Relaxed structures from a DFT study of a Ge dangling bond (backed by two Si and one Ge) near the interface of SiO2 on relaxed Si0.25Ge0.75(001)

They can include metastable forms and reference structures, such as a clean host or a free molecule. Learned potentials proposed many of the starting structures, and made any amorphous part.

A reaction's end (FGe70H4O72Si66, net moment 1 μB), relaxed in HSE06:
213
Lattice="11.2212 0 0 0 11.2212 0 0.0683 0.5976 30.4881" pbc="T T T"
O 10.572 5.58 0.118
O 11.142 0.315 0.374
Ge 6.682 1.175 0.499
Ge 1.675 7.424 0.49
O 5.383 9.299 0.463
O 3.59 11.12 0.454
Si 4.806 4.837 0.73
Si 6.693 6.386 0.746
Si 0.977 1.484 0.811
Si 10.089 10.371 0.832
Si 9.643 4.504 0.903
Si 5.888 8.377 1.722
Si 2.769 0.38 1.82
Ge 5.677 2.938 1.926
Ge 2.912 5.822 1.881
Ge 8.347 0.191 2.032
Ge 0.106 8.645 1.967
Ge 11.064 3.042 2.11
Ge 8.32 5.754 2.342
Ge 4.178 1.611 3.329
Ge 1.466 4.41 3.338
Ge 4.303 7.274 3.288
Ge 7.054 9.823 3.326
Ge 1.588 10.032 3.317
Ge 9.87 7.28 3.431
Ge 9.715 1.601 3.516
Ge 7.015 4.189 3.592
Ge 0.041 0.141 4.744
Si 2.921 8.63 4.748
Ge 5.591 11.31 4.685
Si 2.835 3.011 4.759
Ge 5.572 5.75 4.788
Ge 0.037 5.787 4.78
Si 8.483 8.618 4.83
Si 8.443 2.942 4.991
Ge 1.441 1.599 6.132
Ge 1.479 7.228 6.124
Ge 7.066 7.17 6.142
Ge 7 1.488 6.189
Si 4.18 4.368 6.173
Si 9.865 4.384 6.202
Si 4.235 9.98 6.156
Si 9.862 9.986 6.17
Ge 2.85 0.162 7.543
Ge 5.593 2.963 7.55
Ge 5.637 8.597 7.536
Ge 0.033 2.986 7.567
Ge 2.825 5.776 7.563
Ge 8.463 5.767 7.575
Ge 0.032 8.598 7.558
Ge 8.467 11.347 7.58
Ge 4.207 1.583 9.01
Ge 9.845 1.578 8.991
Ge 7.054 4.335 8.98
Ge 1.442 4.362 9.004
Ge 4.226 7.201 8.972
Ge 9.834 7.199 9.003
Ge 1.459 9.976 8.996
Ge 7.057 9.953 8.998
Si 2.846 2.998 10.399
Si 8.472 2.972 10.377
Ge 11.217 5.742 10.401
Ge 5.612 5.755 10.369
Si 2.86 8.589 10.387
Si 8.437 8.588 10.393
Ge 0.029 11.376 10.409
Ge 5.64 11.377 10.399
Si 9.813 9.96 11.733
Ge 1.468 1.607 11.796
Ge 7.084 1.602 11.78
Si 9.82 4.329 11.771
Si 4.214 4.372 11.76
Ge 1.453 7.163 11.752
Ge 7.027 7.182 11.765
Si 4.24 9.962 11.753
Ge 5.657 3.057 13.149
Ge 8.419 5.721 13.136
Ge 11.186 8.547 13.088
Ge 11.24 3.006 13.208
Ge 2.828 5.724 13.194
Ge 5.584 8.571 13.188
Ge 2.913 11.383 13.152
Ge 8.488 11.365 13.166
Ge 1.404 9.96 14.432
Ge 9.828 7.092 14.541
Ge 4.341 1.605 14.577
Ge 9.839 1.594 14.622
Ge 4.137 7.189 14.642
Ge 7.095 9.917 14.564
Ge 1.452 4.344 14.707
Ge 6.995 4.459 14.675
Si 8.507 8.527 15.927
Si 2.668 8.594 15.941
Ge 0.089 11.356 15.945
Si 2.886 2.882 16.024
Si 8.422 3.009 15.968
Ge 5.778 11.369 15.984
Ge 11.221 5.797 16.108
Ge 5.567 5.915 16.14
Ge 3.779 10.399 17.029
Si 2.043 0.891 17.107
Si 10.311 9.518 17.094
Si 0.804 7.808 17.219
Si 7.226 1.55 17.34
Si 4.268 4.284 17.375
Si 7.055 7.392 17.425
Ge 9.899 4.184 17.466
H 10.921 3.145 17.951
O 8.434 0.909 18.282
O 7.75 6.273 18.366
Si 5.539 2.644 18.535
O 3.305 5.06 18.498
O 6.49 8.545 18.459
O 9.909 9.949 18.634
O 1.821 0.923 18.75
O 4.358 1.574 18.935
O 0.992 7.659 18.9
Si 8.864 5.466 19.203
Si 9.026 11.087 19.371
H 1.905 8.811 19.477
O 0.902 5.173 19.641
Si 2.941 1.577 19.718
F 2.462 9.541 19.707
Si 2.413 4.625 19.778
O 9.936 6.55 19.777
O 6.172 3.148 19.936
Si 6.659 9.169 19.949
O 2.376 3.054 19.953
Si 0.306 6.634 19.978
O 7.726 10.377 20.022
O 9.986 0.615 20.46
O 8.128 4.783 20.478
O 5.231 9.72 20.494
Si 6.688 4.242 20.983
O 5.577 5.412 21.046
O 7.163 8.016 20.988
O 3.211 0.937 21.155
O 2.973 5.213 21.156
O 4.022 7.541 21.305
O 0.662 7.123 21.466
Si 4.242 6.004 21.721
Si 4.452 9.034 21.748
Si 10.585 11.477 21.935
O 10.081 9.966 22.165
O 0.97 11.461 22.183
O 3.196 9.848 22.328
O 6.852 3.492 22.387
Si 2.578 11.347 22.385
Si 6.963 8.004 22.598
O 5.593 8.825 22.914
O 9.929 1.255 23.016
O 6.901 6.491 23.149
Si 0.524 6.898 23.061
O 4.233 5.819 23.326
O 11.032 5.491 23.387
O 8.192 8.661 23.36
Si 9.698 9.149 23.488
O 10.793 8.011 23.706
O 3.08 0.722 23.805
O 1.952 6.991 23.786
Si 6.585 3.058 23.911
O 5.213 2.237 24.072
O 7.742 2.023 24.343
Si 9.35 1.962 24.344
O 9.884 3.461 24.369
Si 3.223 6.308 24.493
Si 10.146 5.004 24.648
Si 7.182 5.936 24.648
O 6.582 4.432 24.788
O 8.781 5.846 24.823
O 9.69 10.066 24.78
Si 4.086 1.406 24.871
O 2.801 5.029 25.364
O 3.944 7.394 25.439
O 9.819 1.216 25.702
O 3.214 2.464 25.709
O 6.536 7 25.697
O 4.75 11.59 25.942
O 10.972 5.171 26.016
Si 10.236 10.909 25.999
O 0.627 10.783 26.117
Si 3.229 3.897 26.422
Si 5.205 7.608 26.43
O 5.23 9.174 26.855
O 4.662 4.219 27.085
Si 4.514 10.593 27.21
O 9.59 10.303 27.354
O 2.91 10.439 27.38
Si 1.431 11.036 27.503
O 2.196 3.857 27.635
Si 10.734 5.088 27.601
O 1.337 1.388 27.805
O 5.031 6.736 27.782
O 9.233 5.591 27.962
O 10.95 3.565 28.146
Si 5.249 5.191 28.224
O 0.583 6.099 28.288
Si 1.183 2.874 28.388
O 6.806 4.773 28.353
Si 10.307 9.762 28.696
O 0.642 10.243 28.673
O 5.045 11.168 28.651
O 10.353 8.166 28.871
Si 8.078 5.443 29.077
Si 0.18 7.089 29.508
H 7.439 2.327 29.744
O 4.527 5.009 29.657
O 7.541 6.838 29.752
O 1.56 2.837 29.95
O 9.503 10.396 29.937
O 8.676 4.487 30.26
Si 5.107 11.338 30.286
H 2.748 9.043 30.448

A reaction's end (FGe70H4O72Si66, net moment 1 μB), relaxed in HSE06:
213
Lattice="11.2212 0 0 0 11.2212 0 0.0683 0.5976 30.4881" pbc="T T T"
O 10.565 5.588 0.122
O 11.146 0.32 0.367
Ge 6.683 1.179 0.491
Ge 1.675 7.428 0.485
O 5.389 9.301 0.452
O 3.594 11.119 0.452
Si 4.805 4.831 0.723
Si 6.691 6.384 0.736
Si 0.985 1.487 0.804
Si 10.095 10.376 0.83
Si 9.64 4.506 0.903
Si 5.892 8.378 1.712
Si 2.774 0.382 1.816
Ge 5.681 2.94 1.924
Ge 2.913 5.826 1.872
Ge 8.35 0.197 2.025
Ge 0.111 8.651 1.965
Ge 11.069 3.046 2.102
Ge 8.318 5.759 2.337
Ge 4.18 1.616 3.326
Ge 1.468 4.417 3.33
Ge 4.305 7.279 3.278
Ge 7.056 9.829 3.317
Ge 1.592 10.038 3.314
Ge 9.87 7.286 3.425
Ge 9.717 1.608 3.508
Ge 7.016 4.195 3.589
Ge 0.043 0.149 4.736
Ge 5.594 0.094 4.68
Si 2.926 8.636 4.742
Si 2.837 3.019 4.752
Ge 0.038 5.794 4.774
Ge 5.573 5.758 4.78
Si 8.484 8.626 4.823
Si 8.447 2.949 4.986
Ge 1.441 1.609 6.123
Ge 1.48 7.237 6.116
Ge 7.066 7.179 6.133
Ge 7.002 1.497 6.183
Si 4.181 4.379 6.164
Si 9.867 4.392 6.197
Si 4.238 9.987 6.151
Si 9.863 9.996 6.161
Ge 2.849 0.172 7.532
Ge 5.594 2.977 7.54
Ge 0.034 8.611 7.548
Ge 5.642 8.606 7.533
Ge 0.036 2.996 7.563
Ge 2.827 5.787 7.555
Ge 8.463 5.778 7.567
Ge 8.471 11.357 7.574
Ge 4.204 1.597 8.994
Ge 9.846 1.59 8.987
Ge 7.053 4.349 8.973
Ge 1.444 4.375 8.997
Ge 4.226 7.213 8.967
Ge 9.833 7.214 8.989
Ge 1.456 9.992 8.988
Ge 7.063 9.964 8.993
Si 2.85 3.01 10.391
Si 8.472 2.986 10.369
Ge 5.613 5.77 10.366
Ge 11.213 5.757 10.384
Si 2.859 8.608 10.377
Si 8.446 8.6 10.391
Ge 0.028 11.388 10.411
Ge 5.64 11.397 10.379
Ge 1.45 7.177 11.731
Si 4.244 9.986 11.733
Si 9.817 9.975 11.743
Ge 1.46 1.629 11.793
Ge 7.079 1.615 11.765
Si 4.218 4.381 11.756
Si 9.818 4.351 11.758
Ge 7.03 7.199 11.76
Ge 5.671 3.075 13.147
Ge 8.418 5.736 13.131
Ge 11.196 8.543 13.099
Ge 2.934 11.409 13.144
Ge 11.234 3.035 13.199
Ge 2.818 5.739 13.169
Ge 5.589 8.606 13.168
Ge 8.466 11.375 13.161
Ge 1.394 10.008 14.401
Ge 9.813 7.106 14.55
Ge 4.354 1.637 14.577
Ge 9.808 1.626 14.588
Ge 4.142 7.208 14.582
Ge 7.07 9.947 14.584
Ge 1.434 4.391 14.695
Ge 7.002 4.477 14.682
Si 8.492 8.55 15.93
Ge 0.051 11.381 15.893
Si 2.882 2.939 15.99
Si 8.426 3.03 15.972
Ge 5.766 11.404 16.028
Ge 11.216 5.836 16.12
Ge 5.564 5.95 16.117
Si 2.933 8.287 16.377
Si 1.96 0.985 17.045
Ge 3.667 10.473 16.951
Si 10.308 9.55 17.071
Si 0.78 7.847 17.271
Si 7.227 1.591 17.364
Si 4.261 4.325 17.364
Si 7.055 7.407 17.443
Ge 9.912 4.205 17.462
H 3.687 7.574 17.477
H 10.938 3.161 17.932
O 8.417 0.946 18.32
O 7.757 6.268 18.355
Si 5.513 2.679 18.524
O 3.291 5.045 18.509
O 6.517 8.55 18.5
O 9.926 10.004 18.604
O 1.774 0.937 18.69
F 3.678 10.154 18.692
O 4.3 1.625 18.85
O 0.898 7.702 18.918
Si 8.862 5.46 19.209
Si 9.043 11.111 19.379
Si 2.903 1.576 19.666
O 0.899 5.208 19.661
Si 2.391 4.62 19.787
O 9.909 6.527 19.84
O 2.317 3.044 19.941
O 6.084 3.136 19.967
Si 0.288 6.67 19.998
Si 6.708 9.162 19.995
O 7.779 10.364 20.047
O 8.104 4.727 20.44
O 10.007 0.628 20.47
O 5.322 9.736 20.599
Si 6.668 4.225 20.985
O 7.202 7.998 21.027
O 3.187 0.916 21.092
O 5.593 5.426 21.059
O 2.989 5.177 21.165
O 4.023 7.538 21.259
O 0.65 7.141 21.493
Si 4.24 6.006 21.707
Si 4.477 9.002 21.767
Si 10.591 11.471 21.944
O 3.182 9.823 22.248
O 10.056 9.971 22.178
O 0.977 11.431 22.176
Si 2.587 11.331 22.344
O 6.857 3.482 22.39
Si 6.971 7.97 22.632
O 9.962 1.259 23.03
O 5.569 8.737 22.964
Si 0.511 6.913 23.08
O 6.947 6.451 23.167
O 4.237 5.858 23.317
O 11.018 5.506 23.407
O 8.175 8.664 23.405
Si 9.683 9.158 23.508
O 10.785 8.028 23.735
O 3.116 0.693 23.76
O 1.94 6.996 23.807
Si 6.599 3.039 23.912
O 5.229 2.216 24.068
O 7.757 2.002 24.338
Si 9.366 1.962 24.352
O 9.88 3.466 24.371
Si 3.22 6.31 24.491
Si 10.15 5.003 24.67
Si 7.192 5.91 24.674
O 6.595 4.404 24.802
O 9.677 10.092 24.787
Si 4.095 1.382 24.851
O 8.786 5.837 24.887
O 2.82 5.006 25.339
O 3.929 7.387 25.459
O 9.839 1.233 25.718
O 3.216 2.44 25.686
O 6.522 6.976 25.706
O 4.745 11.563 25.928
O 10.994 5.151 26.03
Si 10.24 10.92 26.008
O 0.63 10.774 26.121
Si 3.235 3.875 26.4
Si 5.197 7.591 26.44
O 5.234 9.157 26.867
O 4.662 4.195 27.08
Si 4.516 10.579 27.207
O 9.592 10.312 27.361
O 2.913 10.421 27.383
Si 1.436 11.023 27.506
O 2.194 3.841 27.609
Si 10.743 5.075 27.613
O 1.346 1.375 27.809
O 5.022 6.716 27.791
O 9.241 5.579 27.966
O 10.956 3.553 28.163
Si 5.247 5.169 28.221
O 6.807 4.763 28.348
O 0.589 6.089 28.301
Si 1.193 2.864 28.385
O 5.046 11.17 28.643
Si 10.309 9.759 28.697
O 0.646 10.234 28.678
O 10.352 8.162 28.863
Si 8.078 5.435 29.074
Si 0.177 7.088 29.509
H 7.44 2.33 29.737
O 4.529 4.983 29.657
O 7.541 6.833 29.744
O 1.581 2.834 29.945
O 9.507 10.389 29.942
O 8.673 4.484 30.263
Si 5.109 11.339 30.278
H 2.749 9.044 30.437

A reaction's end (FGe70H3O72Si66), relaxed in HSE06:
212
Lattice="11.2212 0 0 0 11.2212 0 0.0683 0.5976 30.4881" pbc="T T T"
O 10.561 5.584 0.124
O 11.142 0.317 0.368
Ge 6.679 1.173 0.498
Ge 1.673 7.423 0.491
O 5.383 9.295 0.46
O 3.589 11.115 0.454
Si 4.803 4.826 0.725
Si 6.688 6.379 0.739
Si 0.978 1.484 0.805
Si 10.09 10.371 0.83
Si 9.637 4.501 0.904
Si 5.887 8.371 1.718
Si 2.767 0.378 1.817
Ge 5.674 2.935 1.927
Ge 2.91 5.819 1.876
Ge 8.346 0.189 2.028
Ge 0.105 8.645 1.967
Ge 11.063 3.04 2.106
Ge 8.313 5.752 2.34
Ge 4.173 1.61 3.329
Ge 1.463 4.41 3.335
Ge 4.3 7.27 3.284
Ge 7.051 9.822 3.322
Ge 1.585 10.033 3.316
Ge 9.864 7.279 3.427
Ge 9.712 1.601 3.512
Ge 7.01 4.189 3.592
Ge 0.037 0.141 4.741
Si 2.917 8.629 4.743
Ge 5.587 11.308 4.683
Si 2.83 3.011 4.757
Ge 5.567 5.75 4.787
Ge 0.032 5.787 4.777
Si 8.478 8.618 4.828
Si 8.44 2.941 4.988
Ge 1.433 1.601 6.129
Ge 1.473 7.23 6.12
Ge 7.059 7.172 6.14
Ge 6.994 1.489 6.185
Si 4.174 4.37 6.171
Si 9.859 4.385 6.199
Si 4.229 9.978 6.153
Si 9.855 9.988 6.167
Ge 2.842 0.162 7.538
Ge 5.586 2.966 7.546
Ge 5.629 8.597 7.536
Ge 0.026 2.988 7.566
Ge 2.818 5.778 7.56
Ge 8.457 5.768 7.572
Ge 0.026 8.601 7.554
Ge 8.461 11.349 7.577
Ge 4.197 1.585 9.003
Ge 9.835 1.583 8.99
Ge 7.046 4.339 8.979
Ge 1.434 4.367 9.001
Ge 4.217 7.202 8.974
Ge 9.826 7.204 8.998
Ge 1.449 9.981 8.994
Ge 7.046 9.957 8.993
Si 2.838 3 10.393
Si 8.462 2.977 10.378
Ge 11.208 5.747 10.395
Ge 5.604 5.756 10.372
Si 2.85 8.595 10.385
Si 8.425 8.591 10.386
Ge 5.629 11.383 10.394
Ge 11.238 11.381 10.409
Ge 1.443 7.168 11.747
Si 4.232 9.969 11.75
Si 9.792 9.967 11.727
Ge 1.455 1.619 11.792
Ge 7.07 1.607 11.779
Si 9.809 4.339 11.769
Si 4.206 4.367 11.76
Ge 7.019 7.188 11.765
Ge 8.409 5.729 13.138
Ge 11.159 8.546 13.074
Ge 2.901 11.393 13.143
Ge 11.229 3.02 13.204
Ge 5.649 3.058 13.161
Ge 2.821 5.726 13.183
Ge 5.579 8.582 13.186
Ge 8.464 11.368 13.167
Ge 1.37 9.967 14.395
Ge 9.812 7.103 14.548
Ge 4.33 1.609 14.585
Ge 9.814 1.611 14.606
Ge 4.135 7.187 14.626
Ge 7.074 9.93 14.583
Ge 1.434 4.369 14.702
Ge 6.985 4.472 14.685
Si 8.497 8.542 15.939
Si 2.619 8.569 15.883
Ge 0.057 11.364 15.911
Si 2.874 2.914 16.013
Si 8.42 3.025 15.973
Ge 5.765 11.381 16.025
Ge 11.223 5.829 16.112
Ge 5.562 5.938 16.153
Ge 3.679 10.418 16.929
Si 1.981 0.945 17.075
Si 10.314 9.53 17.091
Si 0.809 7.833 17.253
Si 7.23 1.573 17.36
Si 4.264 4.302 17.377
Ge 9.911 4.202 17.461
Si 7.061 7.406 17.454
H 10.935 3.155 17.929
O 8.43 0.93 18.306
O 7.764 6.272 18.369
Si 5.527 2.657 18.537
O 3.304 5.075 18.498
O 6.514 8.551 18.505
F 3.694 9.929 18.619
O 9.927 9.982 18.625
O 1.815 0.884 18.727
O 4.345 1.573 18.891
O 0.987 7.673 18.892
Si 8.882 5.47 19.211
Si 9.045 11.104 19.38
Si 2.933 1.564 19.683
O 0.911 5.192 19.66
Si 2.411 4.624 19.774
O 9.945 6.55 19.799
O 2.357 3.044 19.896
O 6.129 3.145 19.957
Si 0.325 6.669 19.975
Si 6.701 9.17 19.996
O 7.769 10.375 20.048
O 10.009 0.63 20.467
O 8.134 4.754 20.46
O 5.312 9.742 20.598
Si 6.693 4.236 20.986
O 7.197 8.008 21.03
O 3.196 0.936 21.127
O 5.606 5.426 21.056
O 3.005 5.168 21.158
O 4.03 7.534 21.268
O 0.67 7.136 21.476
Si 4.252 6.001 21.708
Si 4.474 9.004 21.769
Si 10.592 11.474 21.942
O 3.175 9.822 22.246
O 10.056 9.973 22.171
O 0.977 11.434 22.182
O 6.867 3.486 22.39
Si 2.586 11.331 22.36
Si 6.969 7.979 22.636
O 9.959 1.261 23.028
O 5.569 8.751 22.967
Si 0.522 6.909 23.064
O 6.939 6.46 23.168
O 4.241 5.843 23.316
O 11.026 5.503 23.397
O 8.178 8.666 23.407
Si 9.689 9.155 23.5
O 10.79 8.022 23.712
O 3.118 0.68 23.78
O 1.948 6.992 23.797
Si 6.601 3.041 23.912
O 5.232 2.214 24.067
O 7.761 2.009 24.342
Si 9.37 1.963 24.353
O 9.893 3.464 24.375
Si 3.225 6.305 24.488
Si 10.157 5.005 24.663
Si 7.193 5.912 24.672
O 6.593 4.408 24.8
O 9.696 10.085 24.782
Si 4.102 1.381 24.859
O 8.789 5.835 24.87
O 2.819 5.008 25.342
O 3.937 7.383 25.451
O 9.84 1.226 25.715
O 3.22 2.442 25.687
O 6.53 6.977 25.71
O 4.756 11.569 25.938
O 10.995 5.164 26.026
Si 10.247 10.915 26.006
O 0.637 10.775 26.122
Si 3.236 3.876 26.402
Si 5.2 7.59 26.439
O 5.235 9.156 26.866
O 4.664 4.196 27.08
Si 4.521 10.579 27.212
O 9.597 10.305 27.357
O 2.917 10.423 27.385
Si 1.44 11.024 27.508
O 2.196 3.84 27.612
Si 10.742 5.078 27.608
O 1.348 1.376 27.812
O 5.021 6.716 27.79
O 9.24 5.579 27.964
O 10.955 3.553 28.15
Si 5.247 5.17 28.221
O 6.807 4.763 28.347
O 0.588 6.086 28.303
Si 1.191 2.865 28.384
O 5.049 11.163 28.65
Si 10.312 9.756 28.696
O 0.648 10.232 28.678
O 10.354 8.159 28.864
Si 8.078 5.434 29.074
Si 0.177 7.084 29.513
H 7.434 2.325 29.742
O 4.528 4.982 29.656
O 7.54 6.83 29.747
O 1.57 2.836 29.946
O 9.506 10.388 29.938
O 8.673 4.48 30.261
Si 5.107 11.334 30.285
H 2.747 9.039 30.444
